Relaxed structures from a DFT study of these cases:
- an O vacancy with added F near the interface of amorphous HfO2 on amorphous SiO2
- an O vacancy near the interface of amorphous HfO2 on amorphous SiO2

They can include metastable forms and reference structures, such as a clean host or a free molecule. Learned potentials proposed many of the starting structures, and made any amorphous part.

A periodic cell (FHf40O150Si35, charge -1), relaxed in HSE06:
226
Lattice="11 0 0 0 11 0 0 0 24.3671" pbc="T T T"
O 7.09 3.652 0.07
Hf 8.047 7.359 0.1
Si 8.072 2.336 0.157
Hf 3.288 10.695 0.277
O 0.815 8.617 0.472
O 1.21 3.269 0.566
O 7.109 1.177 0.811
Hf 4.349 7.557 0.935
O 9.382 2.789 1.032
Hf 10.62 4.652 1.124
O 6.266 8.007 1.208
O 1.553 0.221 1.316
O 8.757 5.756 1.275
Hf 10.807 10.206 1.255
O 9.085 8.675 1.389
Hf 7.38 10.107 1.499
O 3.985 0.811 1.877
O 3.525 9.274 1.879
O 9.155 0.168 1.988
Hf 2.26 2.092 2.081
O 0.578 5.932 2.334
O 4.157 3.274 2.351
O 3.372 6.676 2.459
Hf 5.683 1.892 2.592
O 7.438 2.859 2.804
Hf 7.792 4.855 2.907
O 5.973 10.825 2.894
O 0.31 1.724 3.046
O 0.231 9.064 2.971
Hf 9.343 1.927 3.138
O 9.805 4.16 3.154
O 5.831 5.381 3.329
Hf 1.667 7.617 3.314
O 7.674 9.175 3.304
O 1.832 3.683 3.388
Hf 3.776 4.905 3.528
Hf 9.401 8.187 3.469
Hf 3.809 10.463 3.54
O 2.612 1.037 3.948
O 8.211 6.567 3.962
O 8.385 0.596 4.431
Hf 0.3 5.051 4.375
O 2.84 8.805 4.44
O 5.359 1.745 4.526
O 10.921 7.109 4.544
O 2.166 6.021 4.619
Hf 6.92 10.06 4.925
Hf 1.185 2.1 5.004
O 7.511 4.299 4.987
O 4.918 10.124 5.14
O 9.989 2.533 5.239
O 3.926 3.974 5.307
Hf 6.524 6.18 5.261
O 9.236 8.919 5.362
O 4.53 6.35 5.549
O 6.355 8.148 5.503
O 0.348 0.309 5.646
O 1.275 3.974 5.819
O 10.109 5.343 6.081
Hf 4.271 8.385 6.146
Hf 9.312 0.657 6.214
Hf 4.532 2.273 6.248
Hf 8.728 3.913 6.503
Hf 9.829 7.378 6.543
O 2.544 1.772 6.574
Hf 2.783 5.261 6.592
O 7.508 10.738 6.763
O 7.763 5.926 6.907
O 2.976 9.81 6.991
Hf 1.048 10.16 7.104
O 8.331 2.047 7.193
O 0.54 8.172 7.204
O 4.963 0.628 7.411
O 5.958 2.967 7.545
O 3.163 7.098 7.482
F 8.545 8.183 7.818
O 10.166 10.681 7.834
O 5.105 8.812 7.915
O 3.446 3.817 7.955
O 1.243 5.567 8.004
O 0.176 2.896 8.165
Hf 6.781 1.005 8.259
Hf 2.013 2.304 8.529
O 5.556 5.786 8.496
O 8.833 4.184 8.578
O 1.714 0.258 8.661
Hf 3.867 10.526 8.781
Hf 7.679 6.034 8.951
Hf 1.71 7.375 8.966
O 9.737 6.452 9.137
Hf 5.165 3.919 9.243
Hf 10.845 4.595 9.201
Hf 4.8 7.502 9.383
O 3.685 1.593 9.526
O 3.092 8.783 9.529
O 8.485 1.02 9.642
O 6.011 10.536 9.574
O 0.355 8.872 9.729
Hf 10.127 10.681 9.815
O 6.832 7.606 9.877
O 6.139 2.229 10.044
O 3.29 6.285 10.094
O 6.954 4.596 10.209
O 1.495 3.579 10.34
Hf 8.113 2.912 10.477
O 0.825 6.153 10.523
O 8.986 9.257 10.7
O 0.049 0.939 10.945
O 9.941 3.727 10.906
Hf 10.263 7.558 10.865
Hf 6.962 9.416 10.928
O 4.074 3.859 11.028
O 5.006 8.501 11.3
O 3.832 10.796 11.395
Hf 4.258 1.815 11.479
Hf 2.513 5.146 11.518
O 8.799 6.57 11.846
Hf 0.338 2.633 11.859
Si 4.099 9.465 12.248
O 7.271 10.865 12.2
O 2.438 2.019 12.421
O 8.073 2.359 12.355
O 0.275 7.756 12.536
O 5.581 1.75 12.918
O 7.142 8.199 12.941
Si 7.11 1.236 13.015
O 0.951 4.387 13.025
O 2.833 8.779 12.993
O 3.401 5.935 13.133
Si 8.255 7.025 13.265
O 5.116 9.796 13.503
O 0.314 1.924 13.744
Si 1.846 1.49 13.87
O 1.959 10.922 14.025
O 7.596 5.826 14.115
Si 10.954 7.596 14.087
Si 6.112 8.707 14.139
O 9.345 7.752 14.226
O 9.602 4.211 14.391
Si 2.187 9.39 14.358
Si 0.197 4.61 14.476
Si 4.288 6.078 14.454
O 5.313 7.355 14.47
O 7.539 0.955 14.555
O 5.035 4.646 14.68
O 0.37 6.19 14.743
O 0.803 8.735 14.844
O 2.773 2.184 14.969
Si 8.319 4.83 15.168
O 7.068 9.408 15.245
O 3.214 9.28 15.595
Si 7.711 10.857 15.697
O 7.2 3.821 15.786
O 0.705 3.91 15.847
O 3.506 6.32 15.874
Si 5.589 3.905 16.011
O 9.256 10.872 16.22
O 4.957 2.437 16.292
Si 3.412 2 16.433
O 8.91 5.681 16.407
O 0.344 1.436 16.815
O 6.881 0.27 17.014
O 3.158 0.515 16.977
Si 0.92 2.947 17.116
Si 3.364 9.933 17.052
O 5.061 4.761 17.301
Si 4.301 6.2 17.282
Si 10.057 0.634 17.409
O 2.514 2.926 17.412
O 5.535 7.233 17.456
O 4.845 9.739 17.581
Si 8.962 5.745 18.003
O 2.426 9.144 18.096
Si 6.2 10.349 18.125
O 9.187 1.765 18.203
O 0.195 3.429 18.483
O 10.322 6.468 18.465
O 3.259 6.571 18.458
O 8.747 4.283 18.633
O 7.79 6.598 18.623
O 7.064 9.05 18.551
O 10.453 10.561 18.556
Si 6.528 7.531 18.69
Si 9.707 3.068 19.019
Si 2.655 7.923 19.138
O 5.985 0.251 19.428
O 1.254 7.559 19.76
Si 10.713 7.191 19.85
Si 9.943 10.178 20.049
O 5.861 7.187 20.115
O 9.908 8.569 20.149
O 8.469 10.761 20.348
O 3.616 8.425 20.353
Si 7.045 0.467 20.615
O 9.663 2.867 20.632
O 7.214 2.051 20.78
O 10.469 6.146 21.066
O 10.959 10.853 21.121
Si 4.711 7.554 21.177
Si 8.362 2.829 21.599
O 3.955 6.238 21.735
O 6.373 10.872 21.936
O 7.799 4.29 21.976
O 5.432 8.435 22.339
O 1.052 7.497 22.524
Si 0.461 0.277 22.592
O 1.014 1.819 22.598
Si 10.682 6.57 22.62
O 5.222 4.174 22.69
O 2.627 4.052 22.787
Si 3.898 5.092 22.899
O 1.765 10.236 22.93
O 8.6 2.043 23.003
Si 6.137 9.731 23.016
Si 6.712 4.592 23.147
O 9.438 7.441 23.102
Si 1.97 2.764 23.535
O 6.79 6.124 23.548
Si 1.635 8.622 23.481
O 10.855 5.347 23.658
O 7.507 9.366 23.804
O 10.446 10.931 23.764
O 3.206 8.55 23.864
O 3.063 1.753 24.172
O 5.213 10.33 24.195
O 3.957 5.866 24.305

A periodic cell (FHf40O150Si35, net moment 1 μB), relaxed in HSE06:
226
Lattice="11 0 0 0 11 0 0 0 24.3671" pbc="T T T"
O 7.025 3.651 0.049
Si 7.992 2.35 0.171
Hf 8.069 7.321 0.163
Hf 3.356 10.754 0.213
O 1.23 3.237 0.547
O 0.871 8.723 0.633
O 7.048 1.232 0.922
Hf 4.353 7.578 0.869
O 9.31 2.761 1.065
Hf 10.596 4.587 1.118
O 6.262 7.997 1.17
O 1.68 0.269 1.268
O 8.735 5.742 1.429
O 9.05 8.692 1.385
Hf 7.274 10.054 1.425
Hf 10.852 10.421 1.405
O 3.526 9.292 1.831
O 4.011 0.897 1.866
O 9.012 0.095 2.019
Hf 2.262 2.101 2.059
O 0.688 5.807 2.236
O 3.454 6.691 2.436
O 4.159 3.376 2.524
Hf 5.657 1.957 2.708
O 0.135 1.341 2.904
O 7.372 3.03 2.95
O 5.848 10.79 2.915
O 0.233 9.188 3.039
Hf 9.22 1.875 3.082
O 9.821 4.088 3.209
Hf 7.931 4.982 3.2
Hf 1.613 7.595 3.16
O 7.485 9.063 3.23
O 1.502 3.408 3.406
Hf 9.375 8.394 3.465
Hf 3.72 10.439 3.481
O 5.997 5.511 3.595
Hf 4.03 5.099 3.663
O 2.534 0.988 3.908
Hf 0.401 4.966 4.29
O 8.327 6.682 4.347
O 10.95 7.065 4.312
O 8.109 0.614 4.364
O 2.796 8.724 4.395
O 5.331 1.709 4.631
O 2.215 5.948 4.555
Hf 6.693 10.059 4.729
Hf 1.12 1.946 4.985
O 9.983 2.278 5.17
O 4.705 10.175 5.189
O 3.893 3.895 5.325
O 7.649 4.417 5.418
O 9.112 9.255 5.361
O 4.5 6.297 5.549
O 6.149 8.189 5.463
Hf 6.567 6.229 5.647
O 0.278 0.149 5.763
O 1.277 3.847 5.807
Hf 9.239 0.346 6.017
O 10.167 5.246 5.966
Hf 9.763 7.283 6.058
Hf 4.12 8.37 6.09
Hf 4.445 2.217 6.345
O 2.441 1.652 6.619
Hf 9.081 3.627 6.572
Hf 2.736 5.153 6.55
F 7.245 10.629 6.653
O 8.02 6.757 7.047
O 8.25 1.82 7.051
O 0.385 8.03 7.064
O 2.678 9.752 7.279
O 3.092 7.044 7.374
Hf 0.696 10.029 7.355
O 4.983 0.598 7.6
O 5.873 3.02 7.578
O 9.684 10.455 7.808
O 3.388 3.717 7.946
O 5.003 8.818 7.905
O 10.952 3.057 8.012
O 1.224 5.491 8.012
O 5.776 5.841 8.128
Hf 6.778 1.242 8.332
Hf 1.785 2.28 8.479
O 8.768 4.278 8.483
Hf 1.626 7.39 8.726
O 0.851 0.487 8.76
Hf 7.775 6.086 8.935
Hf 3.825 10.35 8.861
Hf 5.071 4.104 9.238
Hf 10.796 4.66 9.245
O 6.994 10.296 9.214
O 9.758 6.496 9.345
Hf 4.883 7.43 9.361
O 3.299 1.301 9.481
O 0.399 8.943 9.479
O 3.123 8.495 9.627
O 8.514 1.42 9.652
O 6.916 7.626 9.841
Hf 9.977 10.935 9.788
O 3.79 5.815 9.926
O 5.743 10.436 9.932
O 6.004 2.271 10.011
O 6.839 4.72 10.22
O 1.368 3.552 10.269
O 1.081 6.291 10.481
Hf 7.975 3.083 10.677
O 9.13 9.319 10.746
O 9.855 3.787 10.948
Hf 10.44 7.723 10.907
O 3.972 3.639 11.001
Hf 7.094 9.297 11.097
O 10.806 0.932 11.213
O 5.071 8.281 11.338
O 3.758 10.565 11.284
Hf 4.138 1.645 11.367
Hf 2.592 5.088 11.443
Hf 0.28 2.655 11.913
O 9.008 6.696 11.94
O 7.424 10.938 12.125
Si 4.151 9.301 12.208
O 2.361 1.896 12.359
O 7.808 2.505 12.506
O 0.382 7.931 12.602
O 5.424 1.521 12.831
Si 6.994 1.197 13.028
O 1.049 4.38 12.977
O 3.494 5.91 12.999
O 7.289 8.225 13.023
O 2.939 8.697 13.083
Si 8.436 7.08 13.369
O 5.25 9.757 13.364
O 0.33 1.977 13.805
Si 1.835 1.44 13.861
O 1.905 10.864 14.002
Si 0.083 7.637 14.148
O 7.737 5.884 14.186
Si 6.158 8.689 14.161
O 9.665 4.183 14.271
O 9.483 7.832 14.35
Si 0.26 4.587 14.429
Si 4.327 6.058 14.364
O 5.359 7.329 14.407
Si 2.297 9.381 14.41
O 7.397 0.907 14.567
O 5.083 4.637 14.6
O 0.442 6.166 14.66
O 2.812 2.134 14.917
O 0.988 8.658 14.995
Si 8.423 4.773 15.154
O 7.035 9.396 15.316
O 3.398 9.394 15.586
O 7.233 3.828 15.746
O 3.487 6.313 15.742
O 0.724 3.914 15.819
Si 7.65 10.87 15.752
Si 5.617 3.934 15.964
O 4.955 2.484 16.274
O 9.198 10.943 16.256
Si 3.41 2.029 16.41
O 9.15 5.456 16.418
O 0.311 1.469 16.848
O 3.128 0.564 16.997
O 6.816 0.294 17.058
Si 0.904 2.979 17.117
Si 3.365 9.987 17.084
O 5.08 4.843 17.212
Si 4.226 6.232 17.189
O 2.505 2.968 17.371
O 5.361 7.359 17.423
Si 10.013 0.69 17.452
O 4.775 9.823 17.764
Si 8.968 5.741 17.986
O 2.36 9.122 18
O 9.157 1.843 18.231
O 7.668 6.597 18.223
Si 6.175 10.389 18.207
O 3.123 6.53 18.331
O 0.171 3.495 18.471
O 10.243 6.558 18.513
Si 6.468 7.545 18.586
O 7.033 9.063 18.559
O 10.399 10.619 18.607
O 8.732 4.367 18.788
Si 9.703 3.125 19.069
Si 2.616 7.908 19.052
O 5.985 0.298 19.502
O 1.245 7.609 19.778
Si 10.703 7.241 19.893
O 5.914 7.125 20.048
Si 9.913 10.216 20.105
O 3.667 8.392 20.198
O 9.893 8.608 20.211
O 8.437 10.782 20.412
Si 7.036 0.523 20.684
O 9.69 2.87 20.679
O 7.219 2.106 20.811
O 10.505 6.175 21.098
Si 4.737 7.547 21.075
O 10.914 10.879 21.194
Si 8.378 2.858 21.637
O 3.95 6.264 21.664
O 7.838 4.326 22.012
O 6.356 10.947 22.014
O 5.425 8.474 22.232
Si 0.442 0.316 22.648
O 1.017 1.846 22.589
O 5.221 4.217 22.628
O 2.616 4.089 22.749
Si 10.674 6.564 22.663
O 1.025 7.512 22.667
Si 3.892 5.126 22.835
O 8.563 2.038 23.037
Si 6.165 9.703 22.986
O 1.735 10.266 22.975
Si 6.698 4.617 23.139
O 9.423 7.416 23.14
Si 2.001 2.782 23.494
O 6.779 6.139 23.572
Si 1.606 8.674 23.585
O 10.797 5.302 23.673
O 3.209 8.608 23.834
O 7.534 9.315 23.755
O 10.469 0.026 23.874
O 3.137 1.784 24.078
O 3.936 5.906 24.238
O 5.307 10.256 24.263

A periodic cell (FHf40O150Si35, net moment 1 μB), relaxed in HSE06:
226
Lattice="11 0 0 0 11 0 0 0 24.3671" pbc="T T T"
O 7.09 3.66 0.092
Hf 8.057 7.366 0.071
Si 8.062 2.331 0.16
Hf 3.284 10.7 0.252
O 0.809 8.624 0.469
O 1.223 3.267 0.556
O 7.096 1.168 0.807
Hf 4.359 7.561 0.906
O 9.386 2.784 1.021
Hf 10.628 4.643 1.098
O 8.79 5.769 1.241
O 6.272 8.017 1.207
Hf 10.806 10.225 1.249
O 1.566 0.219 1.317
O 9.068 8.687 1.383
Hf 7.351 10.1 1.481
O 3.983 0.815 1.861
O 3.492 9.26 1.879
O 9.141 0.159 1.998
Hf 2.253 2.095 2.068
O 0.579 5.94 2.328
O 4.139 3.267 2.371
O 3.38 6.667 2.435
Hf 5.676 1.896 2.586
O 7.437 2.844 2.762
Hf 7.793 4.843 2.84
O 0.229 9.054 2.949
O 5.948 10.822 2.896
O 0.306 1.709 3.026
Hf 9.336 1.922 3.128
O 9.81 4.159 3.121
Hf 1.663 7.602 3.235
O 5.823 5.345 3.293
O 7.645 9.175 3.313
O 1.798 3.678 3.395
Hf 9.374 8.204 3.43
Hf 3.772 4.915 3.539
Hf 3.802 10.471 3.502
O 8.188 6.585 3.913
O 2.622 1.046 3.954
O 8.348 0.597 4.434
Hf 0.268 5.05 4.358
O 2.838 8.779 4.437
O 5.377 1.734 4.535
O 10.924 7.123 4.519
O 2.135 6.023 4.598
O 7.578 4.292 4.859
Hf 6.889 10.069 4.916
Hf 1.172 2.12 4.981
O 4.888 10.116 5.127
O 9.986 2.517 5.213
Hf 6.521 6.141 5.199
O 3.873 3.93 5.319
O 9.308 8.98 5.331
O 4.493 6.311 5.428
O 6.3 8.128 5.532
O 0.351 0.317 5.601
O 1.222 3.995 5.827
Hf 4.207 8.335 6.01
O 10.004 5.413 6.069
Hf 9.323 0.612 6.187
Hf 4.5 2.225 6.232
Hf 10.053 7.467 6.431
Hf 8.67 3.898 6.473
O 2.493 1.721 6.6
Hf 2.758 5.253 6.578
O 7.519 10.68 6.772
O 7.38 5.55 6.937
O 3.07 9.789 7.047
Hf 1.17 10.287 7.084
O 8.321 2.016 7.157
O 0.67 8.295 7.193
O 4.961 0.598 7.44
O 5.915 2.916 7.531
O 3.203 7.091 7.456
F 8.434 7.781 7.55
O 10.239 10.658 7.818
O 5.073 8.764 7.927
O 3.396 3.831 7.969
O 1.188 5.662 7.958
O 0.195 2.924 8.175
Hf 6.806 0.992 8.252
Hf 2.007 2.344 8.572
O 8.865 4.176 8.552
O 5.453 5.748 8.642
O 1.779 0.278 8.73
Hf 7.66 5.97 8.892
Hf 3.901 10.617 8.876
Hf 1.737 7.4 8.979
Hf 10.831 4.627 9.209
O 9.679 6.438 9.231
Hf 5.149 3.84 9.257
Hf 4.816 7.438 9.526
O 3.203 8.791 9.48
O 6.038 10.473 9.546
O 8.52 0.991 9.607
O 3.734 1.682 9.561
O 6.854 7.608 9.829
O 0.403 8.845 9.764
Hf 10.171 10.673 9.804
O 6.184 2.179 10.034
O 6.967 4.543 10.183
O 3.242 6.346 10.175
O 1.496 3.588 10.363
Hf 8.138 2.888 10.461
O 0.82 6.143 10.511
O 9.016 9.252 10.675
O 0.061 0.955 10.932
O 9.943 3.743 10.902
Hf 10.268 7.532 10.903
Hf 7.007 9.397 10.945
O 4.076 3.883 11.069
O 3.877 10.801 11.347
O 5.04 8.49 11.36
Hf 4.238 1.853 11.549
Hf 2.481 5.151 11.576
Hf 0.316 2.643 11.875
O 8.797 6.598 11.904
O 7.263 10.886 12.166
O 8.108 2.35 12.342
Si 4.128 9.494 12.265
O 2.417 2.009 12.448
O 0.308 7.702 12.566
O 5.603 1.778 12.929
Si 7.131 1.245 13.012
O 0.943 4.391 13.039
O 7.16 8.241 12.973
O 2.845 8.825 12.985
O 3.38 5.956 13.164
Si 8.264 7.06 13.322
O 5.13 9.849 13.517
O 0.284 1.94 13.757
Si 1.81 1.492 13.903
O 1.905 10.925 14.03
Si 10.974 7.582 14.12
O 7.589 5.869 14.167
Si 6.109 8.74 14.162
O 9.369 7.785 14.264
O 9.585 4.221 14.383
Si 2.193 9.403 14.366
O 7.559 0.947 14.542
Si 0.18 4.604 14.499
Si 4.282 6.104 14.479
O 5.295 7.392 14.459
O 5.033 4.674 14.69
O 0.368 6.176 14.784
O 0.836 8.715 14.867
O 2.758 2.178 14.984
Si 8.314 4.838 15.187
O 7.064 9.426 15.273
O 3.239 9.319 15.585
Si 7.72 10.874 15.711
O 7.193 3.826 15.788
O 0.684 3.887 15.857
O 3.51 6.348 15.898
Si 5.584 3.921 16.019
O 9.264 10.885 16.225
O 4.95 2.453 16.285
Si 3.409 2.012 16.449
O 8.928 5.664 16.425
O 0.355 1.429 16.845
O 6.891 0.306 17.021
O 3.165 0.531 17.001
Si 0.918 2.945 17.141
Si 3.381 9.949 17.055
O 5.06 4.771 17.313
Si 4.307 6.214 17.306
Si 10.057 0.636 17.428
O 2.514 2.944 17.422
O 5.543 7.244 17.466
O 4.866 9.752 17.565
Si 8.971 5.747 18.021
O 2.445 9.149 18.089
Si 6.213 10.367 18.122
O 9.187 1.772 18.214
O 0.195 3.433 18.505
O 10.335 6.476 18.464
O 3.267 6.58 18.483
O 7.086 9.07 18.535
O 7.801 6.611 18.626
O 10.428 10.553 18.571
O 8.749 4.293 18.665
Si 6.546 7.553 18.689
Si 9.706 3.071 19.037
Si 2.66 7.94 19.146
O 5.978 0.252 19.434
Si 10.717 7.202 19.848
O 1.251 7.598 19.762
O 5.881 7.228 20.121
Si 9.919 10.172 20.063
O 9.89 8.563 20.165
O 3.618 8.441 20.365
O 8.449 10.757 20.381
Si 7.025 0.472 20.629
O 9.659 2.859 20.649
O 7.199 2.057 20.788
O 10.488 6.14 21.054
O 10.944 10.85 21.127
Si 4.718 7.564 21.175
Si 8.352 2.828 21.605
O 3.972 6.235 21.717
O 6.333 10.886 21.948
O 7.802 4.291 21.995
O 5.425 8.431 22.361
O 1.064 7.494 22.522
Si 0.453 0.288 22.586
O 1.01 1.826 22.588
Si 10.7 6.561 22.604
O 5.224 4.169 22.701
O 2.631 4.055 22.773
Si 3.902 5.094 22.883
O 1.757 10.245 22.931
O 8.58 2.034 23.008
Si 6.132 9.732 23.02
O 9.454 7.432 23.092
Si 6.71 4.591 23.158
Si 1.977 2.766 23.515
Si 1.629 8.629 23.475
O 10.876 5.337 23.641
O 6.781 6.124 23.564
O 7.516 9.371 23.789
O 10.446 10.951 23.77
O 3.202 8.567 23.857
O 3.067 1.748 24.15
O 5.229 10.303 24.238
O 3.95 5.878 24.286
